Relaxed structures: I4/mcm SrS2(112) on Pm-3m BaSnO3(110)

1 cell of SrS2(112) on 2 of BaSnO3(110), with [11-1] along [1-10]; the film is strained by +1.2% and −4.5% in the plane and +0.7% along its normal. The learned potential PET-MAD placed the film on the substrate, for up to three pairs of terminations. DFT then relaxed up to 6 Å on each side of the interface, with the rest of the substrate held and the rest of the film rigid, and the same atoms of each slab alone.

The interface (14 Ba, 42 O, 28 S, 14 Sn and 14 Sr atoms), relaxed in r2SCAN+rVV10:
112
Lattice="0 5.8312 0 -8.2465 0 0 0 0 53.76" pbc="T T F"
O -6.184 4.471 7.018
O -2.061 4.471 7.018
Ba -8.245 5.684 8.027
Ba -4.122 5.684 8.027
O -8.245 2.621 8.17
O -4.122 2.621 8.17
Sn -6.183 2.974 8.267
Sn -2.06 2.974 8.267
O -6.185 1.304 9.466
O -2.061 1.304 9.466
O -6.188 4.23 9.838
O -2.065 4.23 9.838
O -4.124 0.017 11.097
O -0.001 0.017 11.097
Ba -4.126 2.889 11.148
Ba -0.003 2.889 11.148
Sn -6.185 5.826 11.101
Sn -2.062 5.826 11.101
O -6.185 1.458 12.57
O -2.062 1.458 12.57
O -6.185 4.373 12.57
O -2.062 4.373 12.57
Ba -4.123 0 14.028
Ba 0 0 14.028
Sn -6.185 2.916 14.028
O -4.123 2.916 14.028
Sn -2.062 2.916 14.028
O 0 2.916 14.028
O -6.185 1.458 15.486
O -2.062 1.458 15.486
O -6.185 4.373 15.486
O -2.062 4.373 15.486
Sn -6.185 0 16.944
O -4.123 0 16.944
Sn -2.062 0 16.944
O 0 0 16.944
Ba -4.123 2.916 16.944
Ba 0 2.916 16.944
O -6.185 1.458 18.402
O -2.062 1.458 18.402
O -6.185 4.373 18.402
O -2.062 4.373 18.402
Ba -4.123 0 19.859
Ba 0 0 19.859
Sn -6.185 2.916 19.859
O -4.123 2.916 19.859
Sn -2.062 2.916 19.859
O 0 2.916 19.859
O -6.185 1.458 21.317
O -2.062 1.458 21.317
O -6.185 4.373 21.317
O -2.062 4.373 21.317
Ba -4.117 2.912 22.75
Ba -0.006 2.912 22.749
O -8.243 0.027 22.786
O -4.127 0.023 22.785
Sn -6.185 5.83 22.776
Sn -2.061 5.821 22.771
O -2.06 4.284 24.113
O -6.186 4.334 24.16
O -6.181 1.335 24.393
O -2.064 1.335 24.351
O -8.238 2.796 25.626
O -4.131 2.806 25.628
Sn -6.184 2.95 25.626
Sn -2.061 2.921 25.64
Ba -4.088 5.808 25.757
Ba -0.033 5.808 25.76
O -2.059 4.342 26.984
O -6.189 4.157 27.146
S -2.07 1.649 28.145
Sr -8.241 3.746 28.647
Sr -4.138 3.751 28.644
S -7.244 0.937 28.67
S -5.14 0.945 28.659
S -2.066 0.045 29.501
S -6.191 4.28 30.87
Sr -8.24 0.562 31.567
Sr -4.14 0.568 31.563
S -3.119 3.476 31.585
S -1.014 3.472 31.588
S -6.189 2.711 32.271
S -2.066 1.042 33.76
S -7.239 0.225 34.445
S -5.143 0.263 34.445
Sr -4.134 3.169 34.444
Sr -0.002 3.154 34.449
S -2.07 5.28 35.133
S -6.189 3.602 36.638
S -3.116 2.785 37.324
S -1.02 2.823 37.324
Sr -4.125 5.714 37.327
Sr -0.011 5.729 37.322
S -6.193 2.009 38.011
S -2.066 0.331 39.516
Sr -0.002 2.443 40.205
Sr -4.134 2.458 40.2
S -7.239 5.345 40.202
S -5.143 5.383 40.202
S -2.07 4.569 40.889
S -6.194 2.934 42.367
S -3.117 2.107 43.074
S -1.024 2.101 43.075
Sr -4.13 5.036 43.088
Sr -0.011 5.031 43.092
S -6.191 1.361 43.772
S -2.073 5.41 45.34
Sr -4.104 1.858 45.864
Sr -0.04 1.852 45.865
S -7.247 4.736 45.957
S -5.141 4.739 45.951
S -2.069 3.819 46.724

The strained slab of I4/mcm SrS2(112) alone (28 S and 14 Sr atoms), relaxed in r2SCAN+rVV10:
42
Lattice="0 5.8312 0 -8.2465 0 0 0 0 32" pbc="T T F"
S -2.067 1.819 6.63
S -7.245 0.87 7.392
S -5.131 0.877 7.389
Sr -4.109 3.756 7.459
Sr -0.021 3.75 7.462
S -2.064 0.188 7.981
S -6.189 4.248 9.555
Sr -4.121 0.582 10.219
Sr -0.006 0.577 10.221
S -3.115 3.511 10.252
S -1.013 3.508 10.256
S -6.186 2.677 10.957
S -2.062 1.044 12.434
S -7.236 0.226 13.12
S -5.14 0.264 13.12
Sr -8.245 3.156 13.123
Sr -4.131 3.17 13.119
S -2.067 5.281 13.807
S -6.186 3.604 15.313
S -3.113 2.787 15.998
S -1.017 2.824 15.998
Sr -4.122 5.716 16.001
Sr -0.007 5.73 15.997
S -6.19 2.01 16.685
S -2.062 0.333 18.191
Sr -8.245 2.445 18.88
Sr -4.131 2.459 18.875
S -7.236 5.347 18.876
S -5.14 5.384 18.876
S -2.067 4.57 19.564
S -6.191 2.936 21.041
S -3.114 2.109 21.749
S -1.021 2.102 21.75
Sr -4.127 5.037 21.762
Sr -0.008 5.033 21.767
S -6.188 1.362 22.447
S -2.07 5.411 24.015
Sr -4.101 1.86 24.539
Sr -0.037 1.853 24.54
S -7.244 4.738 24.631
S -5.138 4.74 24.625
S -2.066 3.821 25.399
